Relaxed structures from a DFT study of interstitial O near the interface of amorphous Al2O3 on amorphous InGaZn4O7

They can include metastable forms and reference structures, such as a clean host or a free molecule. Learned potentials proposed many of the starting structures, and made any amorphous part.

A periodic cell (Al52Ga11In11O156Zn44), relaxed in r2SCAN:
274
Lattice="11 0 0 0 11 0 0 0 25.5228" pbc="T T T"
Al 3.614 1.354 0.02
Zn 3.569 4.404 0.043
Zn 0.551 1.35 0.149
O 8.564 7.744 0.148
O 5.54 3.94 0.173
Al 10.664 4.594 0.339
Zn 5.067 8.637 0.336
Zn 2.251 6.967 0.37
Zn 10.508 7.914 0.45
Ga 6.631 0.481 0.492
In 7.484 5.776 0.645
O 7.005 9.718 0.552
O 3.193 8.852 0.773
Zn 8.607 2.258 1.419
O 2.978 5.594 1.444
O 5.942 7.213 1.369
O 3.948 1.874 1.678
O 10.431 1.556 1.789
O 6.837 1.32 2.111
O 7.764 3.887 2.085
O 10.84 4.478 2.134
O 0.886 7.62 2.13
In 7.742 8.414 2.079
In 5.7 3.167 2.281
Zn 4.47 6.487 2.381
O 8.434 6.485 2.486
Zn 1.347 5.712 2.591
Zn 2.438 8.901 2.622
Zn 10.716 10.867 2.673
O 9.567 9.329 2.897
Ga 3.056 0.961 3.029
O 1.666 10.67 3.004
Zn 0.316 2.746 3.172
O 4.902 4.862 3.331
In 9.017 4.814 3.547
Zn 10.61 7.793 3.642
O 3.811 7.869 3.637
O 6.979 9.573 3.602
Zn 6.238 0.564 3.814
O 2.143 2.414 3.79
O 4.351 10.894 3.766
O 5.336 2.442 4.365
Zn 5.353 8.833 4.408
O 1.956 5.48 4.451
Ga 8.66 10.085 4.513
O 10.278 0.237 4.689
O 10.216 3.382 4.711
In 3.41 3.834 4.662
Zn 5.784 5.69 4.864
O 9.945 6.345 4.869
O 0.978 8.439 4.978
Zn 1.045 10.409 5.044
Zn 2.638 7.302 5.121
O 7.497 4.572 5.191
O 7.636 0.466 5.289
O 6.483 7.315 5.485
Zn 4.251 0.347 5.666
In 0.348 4.882 5.744
O 9.041 8.767 5.73
Zn 9.423 1.603 5.892
Ga 8.268 7.069 5.976
O 4.654 4.637 6.092
O 5.166 9.663 6.14
O 2.4 0.196 6.172
In 6.305 3.007 6.226
O 8.098 5.203 6.403
O 1.826 3.596 6.634
In 10.809 8.083 6.758
O 3.313 7.722 6.878
Zn 6.688 10.757 6.885
O 5.308 1.3 7.01
Zn 1.543 1.667 6.977
O 8.132 2.319 7.19
Zn 5.387 8.122 7.263
O 0.614 6.191 7.402
Zn 2.79 9.583 7.462
O 10.72 1.528 7.554
O 0.845 9.497 7.733
O 9.021 7.205 7.78
Zn 4.646 5.061 7.982
O 6.111 3.844 8.235
Zn 2.357 6.796 8.257
O 6.769 9.591 8.421
Zn 9.687 2.907 8.496
Ga 1.947 3.837 8.503
O 5.691 6.668 8.487
Zn 4.22 1.178 8.6
Zn 7.269 5.463 8.586
Zn 0.078 10.962 8.696
Zn 7.024 2.252 8.841
O 2.554 2.127 8.885
Zn 10.233 5.805 8.936
O 3.871 10.284 8.917
O 3.101 5.111 9.133
O 8.77 4.527 9.275
In 8.379 8.589 9.281
O 0.364 4.04 9.382
O 9.557 10.233 9.734
O 2.432 7.699 9.901
O 5.688 1.353 9.955
O 8.613 2.09 10.093
Zn 5.722 10.222 10.074
O 1.2 0.013 10.309
O 10.48 7.155 10.303
Zn 5.601 7.241 10.373
O 7.563 7.119 10.463
In 2.875 9.615 10.691
Ga 8.6 0.431 10.879
In 2.183 1.724 11.008
Ga 8.426 3.732 11.078
Ga 1.119 7.278 11.086
Zn 3.478 5.125 11.213
O 4.809 8.821 11.21
O 6.608 3.915 11.328
Zn 0.423 4.42 11.343
O 7.231 10.355 11.329
Ga 5.428 2.478 11.383
Zn 10.824 10.029 11.444
O 3.732 3.202 11.52
O 3.535 0.32 11.807
O 9.619 4.95 11.815
Zn 9.005 6.967 11.752
O 4.957 6.141 11.927
O 1.722 5.768 12.059
O 1.231 8.838 12.055
O 9.801 0.453 12.248
O 0.746 2.701 12.164
O 9.429 8.672 12.658
Zn 6.487 5.317 12.757
O 8.462 2.673 12.87
Zn 4.756 7.85 12.951
Zn 7.76 9.583 13.02
O 5.663 1.635 13.12
Ga 10.2 2.04 13.154
Al 4.154 0.54 13.412
O 8.018 6.24 13.603
Zn 0.036 8.601 13.697
Zn 9.684 5.298 13.775
O 3.032 7.537 13.864
Zn 4.326 3.279 14.037
Al 2.021 6.078 14.013
Ga 7.129 2.445 14.101
Zn 1.602 2.701 14.14
O 6.355 8.326 14.093
O 2.739 4.436 14.226
O 0.233 6.679 14.218
O 3.219 1.671 14.279
O 6.192 4.09 14.321
O 4.247 9.988 14.321
O 0.232 1.28 14.428
O 10.522 3.742 14.386
O 7.221 10.643 14.594
O 1.262 9.641 14.834
Al 2.879 8.926 14.928
Al 7.586 7.32 14.962
Al 5.803 9.764 15.242
Al 0.386 0.015 15.55
O 7.81 1.903 15.749
O 9.059 7.832 15.833
O 9.729 10.432 15.94
Al 8.144 0.195 15.958
Al 5.902 4.786 16.044
O 4.356 5.706 16.001
O 1.834 6.022 15.979
Al 0.194 6.72 16.046
O 4.594 3.258 16.14
Al 10.76 3.779 16.106
Al 2.975 4.443 16.137
O 6.839 6.38 16.228
O 1.497 3.267 16.252
O 5.329 0.169 16.539
O 10.11 5.426 16.58
O 3.2 8.425 16.579
O 6.378 8.909 16.69
O 7.397 4.16 16.97
Al 9.743 8.978 16.957
O 0.909 0.537 17.068
Al 4.836 1.792 17.086
O 0.343 8.204 17.058
O 9.855 2.864 17.238
Al 3.509 6.506 17.392
Al 1.614 2.008 17.524
Al 7.96 2.537 17.516
Al 8.538 5.39 17.519
O 7.744 0.034 17.707
Al 6.422 7.471 17.789
Al 1.935 8.669 17.816
O 3.285 1.547 17.927
O 3.071 4.737 17.924
Al 6.084 10.261 17.963
O 6.162 2.34 18.189
O 5.022 6.57 18.425
O 7.78 6.615 18.566
O 2.421 7.21 18.617
O 9.482 9.442 18.657
O 2.226 10.046 18.837
O 1.091 2.949 18.921
O 8.778 1.916 19.095
Al 10.193 3.086 19.095
O 9.168 4.588 19.076
O 5.982 8.836 19.067
Al 8.941 0.153 19.228
Al 3.329 0.36 19.244
O 5.09 0.147 19.312
Al 2.502 4.195 19.476
Al 5.736 3.102 19.703
O 6.448 4.696 20.042
O 3.935 3.109 20.095
O 1.127 5.308 20.061
Al 8.184 5.63 20.139
Al 5.186 5.936 20.065
O 0.728 8.422 20.143
Al 10.001 8.51 20.051
O 10.675 0.268 20.256
Al 2.017 6.973 20.324
Al 1.18 10.156 20.414
O 9.348 6.994 20.458
O 7.755 10.811 20.543
O 3.564 5.585 20.628
Al 5.032 8.652 20.553
O 2.444 0.436 20.787
Al 6.105 0.351 20.846
O 10.522 3.047 20.939
O 3.304 8.344 20.971
O 5.904 2.075 21.135
O 5.848 7.166 21.173
Al 0.556 4.384 21.419
O 9.52 9.194 21.633
O 5.288 9.995 21.643
Al 10.738 1.445 21.663
Al 4.259 2.632 21.833
O 2.172 3.779 22.041
O 8.367 5.551 22.013
O 1.825 6.65 22.136
Al 9.03 7.3 22.18
Al 8.402 10.489 22.215
O 0.945 10.08 22.361
O 9.229 1.135 22.517
Al 3.277 5.344 22.499
Al 2.343 0.328 22.579
Al 2.968 8.076 22.744
O 3.956 1.156 22.769
O 4.703 4.085 22.804
O 1.06 1.628 22.939
O 6.832 0.326 22.981
O 10.778 4.829 22.967
O 7.63 7.947 22.985
Al 5.969 7.229 23.059
O 4.205 6.834 23.151
Al 8.942 4.591 23.338
O 10.432 7.502 23.273
O 7.543 3.38 23.389
Al 10.61 9.317 23.37
Al 5.065 10.566 23.37
Al 7.892 1.661 23.543
O 3.25 9.85 23.48
Al 0.813 6.369 23.662
Al 1.645 3.285 23.768
O 8.962 9.955 23.885
Al 6.032 4.222 23.978
O 2.276 5.106 24.09
O 5.747 8.875 24.064
O 6.534 5.883 24.17
O 1.934 7.87 24.228
Al 7.705 8.884 24.541
O 3.029 2.755 24.748
Al 2.11 9.575 25.003
O 5.037 0.41 25.069
O 0.397 3.185 25.1
O 9.055 4.737 25.122
O 0.288 9.545 25.092
O 8.002 1.465 25.268
O 0.339 6.162 25.441
O 2.168 0.331 25.485

A periodic cell (Al52Ga11In11O156Zn44), relaxed in r2SCAN:
274
Lattice="11 0 0 0 11 0 0 0 25.5228" pbc="T T T"
Zn 3.574 4.424 0.025
Al 3.585 1.357 0.05
Zn 0.518 1.349 0.186
O 5.58 3.973 0.18
O 8.489 7.739 0.196
Zn 5.016 8.643 0.292
Al 10.661 4.573 0.363
Zn 2.204 7.007 0.423
Ga 6.615 0.554 0.473
Zn 10.464 7.856 0.461
O 6.989 9.791 0.502
In 7.413 5.791 0.612
O 3.188 8.902 0.778
O 5.913 7.253 1.334
Zn 8.638 2.274 1.434
O 3.019 5.612 1.417
O 3.959 1.865 1.704
O 10.426 1.504 1.836
In 7.679 8.586 2.047
O 6.867 1.36 2.107
O 7.827 3.955 2.097
O 0.013 4.339 2.108
O 1.005 7.591 2.097
In 5.729 3.198 2.288
O 9.498 6.421 2.413
Zn 4.463 6.527 2.379
Zn 1.399 5.651 2.584
Zn 2.44 8.914 2.641
O 8.034 6.606 2.728
Zn 10.746 10.842 2.788
O 9.535 9.318 2.93
Ga 3.078 0.94 3.069
O 1.696 10.668 3.058
Zn 0.391 2.706 3.169
O 4.89 4.88 3.315
Zn 10.617 7.72 3.551
In 8.994 4.709 3.705
O 3.832 7.9 3.651
O 6.954 9.622 3.657
O 4.423 10.971 3.838
Zn 6.325 0.631 3.864
O 2.203 2.4 3.854
O 5.519 2.513 4.381
O 1.978 5.447 4.465
Zn 5.305 8.925 4.466
Ga 8.667 9.995 4.6
O 10.266 3.297 4.735
In 3.46 3.832 4.682
O 10.304 0.125 4.781
Zn 5.779 5.732 4.821
O 0.943 8.342 4.895
O 9.94 6.233 5.11
Zn 2.639 7.279 5.094
O 7.579 4.958 5.289
Zn 1.029 10.299 5.253
O 7.708 0.434 5.361
O 6.385 7.355 5.584
Zn 4.316 0.486 5.719
In 0.415 4.801 5.777
O 8.945 8.611 5.776
Zn 9.466 1.549 5.919
Ga 8.159 6.828 5.915
O 4.679 4.658 6.101
O 2.466 0.213 6.204
In 6.476 3.222 6.194
O 5.125 9.746 6.215
In 10.748 7.915 6.642
O 1.882 3.57 6.674
O 3.295 7.726 6.848
Zn 6.691 10.798 6.921
O 5.42 1.448 7.036
Zn 1.569 1.645 7.029
O 8.23 2.445 7.157
Zn 5.391 8.145 7.259
Zn 2.83 9.581 7.437
O 0.622 6.146 7.454
O 0.777 9.494 7.455
O 10.748 1.482 7.585
O 8.783 6.899 7.746
Zn 4.712 5.111 7.984
O 6.277 4.028 8.221
Zn 2.388 6.782 8.237
O 6.797 9.614 8.441
Zn 9.737 2.862 8.539
Ga 2.013 3.829 8.535
O 5.625 6.75 8.548
Zn 4.27 1.176 8.577
Zn 0.075 10.844 8.637
Zn 7.027 2.337 8.794
O 2.602 2.113 8.9
Zn 7.325 5.619 8.863
O 3.88 10.292 8.925
Zn 10.275 5.716 8.954
O 3.152 5.12 9.142
In 8.383 8.502 9.179
O 8.822 4.469 9.338
O 0.428 3.995 9.42
O 9.549 10.146 9.699
O 5.718 1.39 9.935
O 2.376 7.737 9.853
O 8.596 2.043 10.073
Zn 5.724 10.224 10.074
O 10.443 7.156 10.246
O 1.192 10.973 10.252
O 7.547 7.067 10.434
Zn 5.543 7.278 10.403
In 2.871 9.612 10.695
Ga 8.585 0.375 10.825
In 2.164 1.702 10.984
Ga 1.088 7.273 11.049
Ga 8.446 3.682 11.101
Zn 3.482 5.114 11.226
O 6.623 3.911 11.334
O 4.788 8.842 11.251
O 7.206 10.352 11.344
Ga 5.431 2.48 11.38
Zn 0.43 4.403 11.378
Zn 10.814 10 11.411
O 3.728 3.193 11.527
Zn 8.996 6.948 11.745
O 3.504 0.319 11.813
O 9.625 4.944 11.835
O 4.951 6.142 11.948
O 1.714 5.78 12.039
O 1.21 8.817 12.042
O 9.796 0.428 12.196
O 0.741 2.667 12.162
O 9.414 8.65 12.646
Zn 6.486 5.307 12.761
O 8.462 2.647 12.871
Zn 4.748 7.845 12.983
Zn 7.757 9.581 13.022
O 5.651 1.628 13.117
Ga 10.193 1.995 13.133
Al 4.138 0.539 13.414
O 8.012 6.234 13.604
Zn 0.024 8.59 13.686
Zn 9.675 5.284 13.789
O 3.017 7.536 13.869
Zn 4.312 3.276 14.029
Al 2.008 6.079 14.014
Ga 7.118 2.43 14.102
Zn 1.584 2.688 14.144
O 6.352 8.326 14.098
O 2.724 4.435 14.216
O 0.222 6.673 14.216
O 3.208 1.669 14.287
O 6.186 4.079 14.319
O 4.237 9.986 14.325
O 0.216 1.251 14.416
O 10.524 3.726 14.385
O 7.217 10.645 14.594
O 1.247 9.628 14.831
Al 2.867 8.924 14.933
Al 7.581 7.314 14.963
Al 5.797 9.765 15.243
Al 0.373 -0.001 15.551
O 7.802 1.899 15.751
O 9.057 7.821 15.833
O 9.716 10.422 15.944
Al 8.135 0.191 15.964
Al 5.892 4.781 16.042
O 4.345 5.703 15.994
O 1.821 6.018 15.977
Al 0.181 6.717 16.044
O 4.585 3.256 16.137
Al 10.752 3.772 16.105
Al 2.963 4.44 16.131
O 1.49 3.26 16.247
O 6.827 6.377 16.226
O 5.324 0.168 16.538
O 10.099 5.419 16.577
O 3.19 8.42 16.582
O 6.378 8.909 16.69
O 7.388 4.157 16.969
Al 9.732 8.968 16.962
O 0.9 0.533 17.062
Al 4.827 1.791 17.086
O 0.333 8.197 17.061
O 9.846 2.86 17.238
Al 3.5 6.501 17.39
Al 1.607 2.002 17.521
Al 7.951 2.535 17.518
Al 8.529 5.385 17.521
O 7.734 0.034 17.712
Al 6.413 7.469 17.788
Al 1.924 8.661 17.821
O 3.277 1.542 17.926
O 3.059 4.734 17.918
Al 6.075 10.26 17.963
O 6.153 2.341 18.19
O 5.015 6.563 18.419
O 7.773 6.614 18.564
O 2.416 7.204 18.62
O 9.469 9.437 18.659
O 2.216 10.042 18.834
O 1.083 2.946 18.916
O 8.771 1.913 19.097
Al 10.185 3.083 19.095
O 9.159 4.584 19.076
O 5.964 8.834 19.063
Al 8.934 0.15 19.231
Al 3.319 0.355 19.243
O 5.081 0.147 19.309
Al 2.49 4.192 19.47
Al 5.726 3.106 19.704
O 6.439 4.699 20.045
O 3.924 3.112 20.087
O 1.121 5.304 20.062
Al 8.178 5.627 20.143
Al 5.176 5.94 20.063
O 0.719 8.417 20.14
Al 9.992 8.507 20.053
O 10.669 0.259 20.255
Al 2.011 6.97 20.329
Al 1.174 10.146 20.418
O 9.342 6.99 20.458
O 7.747 10.811 20.547
O 3.556 5.589 20.63
Al 5.017 8.662 20.553
O 2.436 0.425 20.787
Al 6.097 0.357 20.842
O 10.518 3.042 20.936
O 3.291 8.351 20.976
O 5.889 2.078 21.135
O 5.838 7.175 21.166
Al 0.552 4.377 21.421
O 9.509 9.186 21.636
O 5.28 10.006 21.643
Al 10.737 1.44 21.66
Al 4.232 2.637 21.828
O 2.172 3.768 22.036
O 8.362 5.553 22.017
O 1.813 6.652 22.139
Al 9.024 7.299 22.18
Al 8.398 10.487 22.218
O 0.935 10.066 22.37
O 9.23 1.128 22.514
Al 3.265 5.345 22.5
Al 2.334 0.322 22.582
O 3.942 1.159 22.763
O 4.692 4.081 22.806
Al 2.952 8.079 22.751
O 1.06 1.622 22.924
O 6.83 0.334 22.992
O 10.771 4.829 22.962
Al 5.954 7.236 23.044
O 7.622 7.944 22.988
O 4.194 6.837 23.146
O 10.418 7.492 23.287
O 7.549 3.388 23.377
Al 8.947 4.602 23.35
Al 10.602 9.305 23.388
Al 5.05 10.59 23.366
Al 7.9 1.67 23.537
O 3.24 9.856 23.487
Al 0.812 6.36 23.673
Al 1.631 3.272 23.771
O 8.953 9.946 23.889
Al 6.035 4.22 23.958
O 5.737 8.885 24.05
O 2.262 5.093 24.081
O 6.514 5.887 24.141
O 1.932 7.866 24.24
Al 7.677 8.893 24.53
O 3.015 2.762 24.773
Al 2.084 9.579 25.014
O 5.019 0.445 25.064
O 0.341 3.159 25.06
O 9.037 4.767 25.142
O 0.263 9.511 25.114
O 8.013 1.511 25.267
O 0.327 6.141 25.439
O 2.135 0.34 25.482

A periodic cell (Al52Ga11In11O156Zn44, charge -1, net moment 1 μB), relaxed in r2SCAN:
274
Lattice="11 0 0 0 11 0 0 0 25.5228" pbc="T T T"
Al 3.614 1.341 0.03
Zn 3.588 4.408 0.033
Zn 0.551 1.367 0.193
O 5.585 3.933 0.168
O 8.486 7.685 0.214
Zn 5.038 8.7 0.286
Al 10.686 4.567 0.354
Zn 2.243 7.023 0.434
Ga 6.653 0.483 0.5
Zn 10.46 7.777 0.556
O 7.012 9.72 0.57
In 7.422 5.751 0.679
O 3.212 8.945 0.771
O 5.849 7.222 1.194
Zn 8.661 2.249 1.432
O 3.026 5.598 1.408
O 3.962 1.859 1.685
O 10.451 1.496 1.825
O 6.879 1.33 2.112
O 7.854 3.909 2.063
O 0.074 4.304 2.073
O 1.112 7.62 2.099
In 7.699 8.399 2.125
In 5.759 3.173 2.273
Zn 4.494 6.519 2.339
O 9.704 6.491 2.317
Zn 1.397 5.655 2.566
Zn 2.521 8.945 2.641
Zn 10.727 10.827 2.749
O 7.554 6.453 2.933
O 9.544 9.308 2.959
O 1.704 10.688 3.045
Ga 3.089 0.973 3.067
Zn 0.372 2.721 3.192
O 4.899 4.858 3.268
Zn 10.676 7.725 3.531
In 8.969 4.9 3.612
O 3.885 7.892 3.646
O 6.979 9.599 3.652
O 4.413 10.979 3.838
Zn 6.329 0.608 3.861
O 2.212 2.42 3.867
O 5.541 2.51 4.37
O 1.979 5.471 4.46
Zn 5.367 8.884 4.488
Ga 8.68 9.994 4.604
O 10.225 3.382 4.691
In 3.487 3.874 4.655
Zn 5.934 5.752 4.656
O 10.319 0.159 4.762
O 0.985 8.394 4.885
O 9.96 6.329 5.131
Zn 2.672 7.286 5.077
Zn 1.09 10.359 5.112
O 7.643 4.959 5.346
O 7.717 0.439 5.351
O 6.391 7.349 5.621
Zn 4.317 0.483 5.718
In 0.396 4.824 5.751
Zn 9.454 1.576 5.889
Ga 8.171 6.847 5.943
O 8.931 8.673 5.871
O 4.733 4.716 6.038
O 2.453 0.206 6.206
In 6.488 3.26 6.174
O 5.138 9.752 6.214
In 10.781 7.954 6.608
O 1.864 3.583 6.664
O 3.295 7.729 6.85
Zn 6.701 10.811 6.912
O 5.419 1.464 7.028
Zn 1.556 1.658 7.001
O 8.225 2.442 7.157
Zn 5.369 8.136 7.246
O 0.619 6.161 7.446
Zn 2.809 9.583 7.439
O 10.743 1.48 7.58
O 0.805 9.426 7.586
O 8.763 6.879 7.777
Zn 4.714 5.148 7.916
O 6.262 4.037 8.221
Zn 2.369 6.799 8.24
Zn 9.725 2.864 8.526
Ga 2.011 3.839 8.518
O 6.802 9.662 8.46
Zn 4.265 1.181 8.56
O 5.623 6.765 8.556
Zn 0.07 10.85 8.635
Zn 7.01 2.338 8.774
Zn 7.321 5.621 8.848
O 2.599 2.12 8.892
Zn 10.273 5.729 8.934
O 3.877 10.298 8.923
O 3.166 5.119 9.114
In 8.374 8.511 9.141
O 8.823 4.472 9.34
O 0.433 4.003 9.418
O 9.543 10.142 9.71
O 5.707 1.399 9.932
O 2.434 7.702 9.891
O 8.587 2.043 10.07
Zn 5.728 10.242 10.081
O 10.472 7.134 10.263
O 1.192 10.98 10.258
O 7.554 7.093 10.437
Zn 5.548 7.293 10.404
In 2.872 9.616 10.685
Ga 8.583 0.378 10.826
In 2.169 1.71 10.971
Ga 8.449 3.683 11.091
Ga 1.113 7.262 11.059
Zn 3.497 5.124 11.186
O 6.629 3.909 11.347
O 4.795 8.857 11.259
Ga 5.432 2.484 11.378
Zn 0.431 4.407 11.366
Zn 10.813 9.99 11.397
O 7.188 10.396 11.378
O 3.732 3.202 11.531
Zn 9.011 6.952 11.728
O 3.502 0.324 11.816
O 9.627 4.938 11.839
O 4.958 6.145 11.947
O 1.215 8.817 12.04
O 1.729 5.767 12.051
O 9.805 0.425 12.191
O 0.748 2.671 12.162
O 9.418 8.647 12.653
Zn 6.494 5.312 12.761
O 8.474 2.646 12.878
Zn 4.752 7.848 12.978
Zn 7.761 9.579 13.02
O 5.651 1.635 13.123
Ga 10.203 1.989 13.124
Al 4.14 0.539 13.414
O 8.019 6.234 13.609
Zn 0.034 8.589 13.682
Zn 9.683 5.284 13.786
O 3.026 7.533 13.873
Zn 4.321 3.271 14.025
Al 2.02 6.07 14.009
Ga 7.128 2.429 14.102
Zn 1.591 2.692 14.137
O 6.357 8.324 14.101
O 2.738 4.429 14.225
O 0.236 6.675 14.22
O 3.211 1.665 14.296
O 6.198 4.079 14.323
O 4.244 9.987 14.328
O 0.217 1.256 14.42
O 10.545 3.736 14.389
O 7.227 10.639 14.601
O 1.257 9.629 14.827
Al 2.876 8.922 14.934
Al 7.587 7.314 14.965
Al 5.805 9.763 15.246
Al 0.384 0 15.549
O 7.813 1.894 15.754
O 9.059 7.823 15.84
O 9.73 10.42 15.947
Al 8.146 0.186 15.968
Al 5.905 4.777 16.043
O 4.357 5.696 16.002
O 1.835 6.01 15.982
Al 0.2 6.713 16.047
O 4.599 3.249 16.141
Al 10.771 3.773 16.108
Al 2.976 4.433 16.136
O 6.832 6.375 16.227
O 1.505 3.253 16.253
O 5.337 0.163 16.543
O 10.117 5.42 16.586
O 3.199 8.42 16.584
O 6.38 8.903 16.693
O 7.406 4.156 16.967
Al 9.745 8.965 16.964
O 0.917 0.528 17.06
Al 4.841 1.785 17.091
O 0.347 8.195 17.06
O 9.861 2.86 17.237
Al 3.513 6.49 17.398
Al 1.625 1.994 17.526
Al 7.97 2.534 17.517
Al 8.549 5.378 17.528
O 7.749 0.019 17.714
Al 6.426 7.462 17.79
Al 1.937 8.659 17.826
O 3.293 1.53 17.933
O 3.072 4.725 17.925
Al 6.09 10.253 17.97
O 6.172 2.337 18.188
O 5.029 6.558 18.424
O 7.788 6.606 18.566
O 2.426 7.199 18.621
O 9.489 9.428 18.663
O 2.229 10.038 18.84
O 1.099 2.937 18.919
O 8.79 1.901 19.091
Al 10.203 3.072 19.099
O 9.173 4.573 19.078
O 5.984 8.825 19.067
Al 8.953 0.139 19.237
O 5.103 0.144 19.314
Al 3.34 0.344 19.256
Al 2.51 4.186 19.485
Al 5.742 3.095 19.704
O 6.456 4.688 20.039
O 3.942 3.096 20.086
O 1.134 5.298 20.063
Al 8.195 5.618 20.149
Al 5.197 5.931 20.068
O 0.737 8.411 20.147
Al 10.009 8.499 20.062
O 10.688 0.249 20.259
Al 2.029 6.963 20.333
Al 1.189 10.138 20.434
O 9.363 6.977 20.456
O 3.575 5.575 20.624
Al 5.044 8.646 20.561
O 7.77 10.8 20.55
O 2.458 0.404 20.801
Al 6.125 0.35 20.86
O 10.532 3.028 20.936
O 3.316 8.335 20.972
O 5.91 2.072 21.133
O 5.867 7.16 21.169
Al 0.562 4.37 21.423
O 9.516 9.17 21.638
O 5.297 9.996 21.638
Al 10.754 1.428 21.668
Al 4.254 2.624 21.831
O 2.19 3.76 22.018
O 8.383 5.535 22.01
O 1.84 6.646 22.139
Al 9.048 7.285 22.185
Al 8.415 10.465 22.232
O 0.939 10.062 22.393
O 9.253 1.104 22.526
Al 3.289 5.334 22.5
Al 2.353 0.311 22.6
O 3.967 1.148 22.767
O 4.716 4.07 22.797
Al 2.985 8.068 22.754
O 1.085 1.62 22.911
O 6.846 0.33 22.971
O 10.785 4.827 22.957
O 7.651 7.915 23.007
O 4.224 6.824 23.141
Al 5.988 7.209 23.062
O 10.445 7.478 23.28
O 7.571 3.364 23.383
Al 8.953 4.6 23.364
Al 10.616 9.283 23.432
Al 5.077 10.569 23.367
Al 7.922 1.65 23.55
O 3.263 9.842 23.476
Al 0.84 6.354 23.678
Al 1.656 3.266 23.761
O 8.957 9.92 23.907
Al 6.055 4.2 23.964
O 5.772 8.891 24.036
O 2.287 5.078 24.066
O 6.554 5.853 24.138
O 1.965 7.857 24.239
Al 7.694 8.853 24.57
O 3.041 2.75 24.756
O 0.36 3.154 25.035
Al 2.088 9.569 25.013
O 5.053 0.415 25.07
O 9.06 4.756 25.144
O 0.273 9.464 25.149
O 8.03 1.458 25.272
O 2.147 0.341 25.43
O 0.369 6.128 25.433
